Relaxed crystal structures

URh2B2C (I4/mmm), relaxed in r2SCAN:
{"group": "I4/mmm", "cell": {"a": 3.804, "c": 10.215}, "sites": [["U", "2a", 0, 0, 0], ["Rh", "4d", 0, 0.5, 0.25], ["B", "4e", 0, 0, 0.3524], ["C", "2b", 0, 0, 0.5]]}

LaIr2B2C (I4/mmm), relaxed in PBE:
{"group": "I4/mmm", "cell": {"a": 3.889, "c": 10.509}, "sites": [["La", "2a", 0, 0, 0], ["Ir", "4d", 0, 0.5, 0.25], ["B", "4e", 0, 0, 0.3555], ["C", "2b", 0, 0, 0.5]]}

YRu2B2C (I4/mmm), relaxed in r2SCAN:
{"group": "I4/mmm", "cell": {"a": 3.646, "c": 11.133}, "sites": [["Y", "2a", 0, 0, 0], ["Ru", "4d", 0, 0.5, 0.25], ["B", "4e", 0, 0, 0.3662], ["C", "2b", 0, 0, 0.5]]}

URe2B2C (Immm), relaxed in r2SCAN:
{"group": "Immm", "cell": {"a": 3.222, "b": 4.017, "c": 11.647}, "sites": [["U", "2a", 0, 0, 0], ["Re", "4j", 0.5, 0, 0.2398], ["B", "4i", 0, 0, 0.3719], ["C", "2c", 0.5, 0.5, 0]]}

ThRe2B2C (Immm), no spin, relaxed in r2SCAN:
{"group": "Immm", "cell": {"a": 3.351, "b": 4.008, "c": 11.775}, "sites": [["Th", "2a", 0, 0, 0], ["Re", "4j", 0.5, 0, 0.2441], ["B", "4i", 0, 0, 0.3721], ["C", "2c", 0.5, 0.5, 0]]}

MgBe2B2C (I4/mmm), relaxed in r2SCAN:
{"group": "I4/mmm", "cell": {"a": 3.248, "c": 10.571}, "sites": [["Mg", "2a", 0, 0, 0], ["Be", "4d", 0, 0.5, 0.25], ["B", "4e", 0, 0, 0.3628], ["C", "2b", 0, 0, 0.5]]}

ScBe2B2C (I4/mmm), no spin, relaxed in r2SCAN:
{"group": "I4/mmm", "cell": {"a": 3.247, "c": 10.707}, "sites": [["Sc", "2a", 0, 0, 0], ["Be", "4d", 0, 0.5, 0.25], ["B", "4e", 0, 0, 0.3634], ["C", "2b", 0, 0, 0.5]]}

UIr2B2C (I4/mmm), relaxed in r2SCAN:
{"group": "I4/mmm", "cell": {"a": 3.831, "c": 10.274}, "sites": [["U", "2a", 0, 0, 0], ["Ir", "4d", 0, 0.5, 0.25], ["B", "4e", 0, 0, 0.3524], ["C", "2b", 0, 0, 0.5]]}

UIr2B2C (I4/mmm), relaxed in PBE:
{"group": "I4/mmm", "cell": {"a": 3.801, "c": 10.382}, "sites": [["U", "2a", 0, 0, 0], ["Ir", "4d", 0, 0.5, 0.25], ["B", "4e", 0, 0, 0.354], ["C", "2b", 0, 0, 0.5]]}

ReIr3B2 (I4/mmm), relaxed in r2SCAN:
{"group": "I4/mmm", "cell": {"a": 4.263, "c": 8.234}, "sites": [["Re", "2a", 0, 0, 0], ["Ir", "4d", 0, 0.5, 0.25], ["B", "4e", 0, 0, 0.2506], ["Ir", "2b", 0, 0, 0.5]]}

Pt2B (P4/mmm), no spin, relaxed in r2SCAN:
{"group": "P4/mmm", "cell": {"a": 3.102, "c": 4.163}, "sites": [["Pt", "1a", 0, 0, 0], ["Pt", "1d", 0.5, 0.5, 0.5], ["B", "1b", 0, 0, 0.5]]}

HfIr2B2C (I4/mmm), relaxed in r2SCAN:
{"group": "I4/mmm", "cell": {"a": 3.729, "c": 10.295}, "sites": [["Hf", "2a", 0, 0, 0], ["Ir", "4d", 0, 0.5, 0.25], ["B", "4e", 0, 0, 0.354], ["C", "2b", 0, 0, 0.5]]}

YPt2B2C (I4/mmm), relaxed in PBE:
{"group": "I4/mmm", "cell": {"a": 3.797, "c": 10.822}, "sites": [["Y", "2a", 0, 0, 0], ["Pt", "4d", 0, 0.5, 0.25], ["B", "4e", 0, 0, 0.3634], ["C", "2b", 0, 0, 0.5]]}

PuIr2B2C (I4/mmm), relaxed in r2SCAN:
{"group": "I4/mmm", "cell": {"a": 3.809, "c": 10.409}, "sites": [["Pu", "2a", 0, 0, 0], ["Ir", "4d", 0, 0.5, 0.25], ["B", "4e", 0, 0, 0.3549], ["C", "2b", 0, 0, 0.5]]}
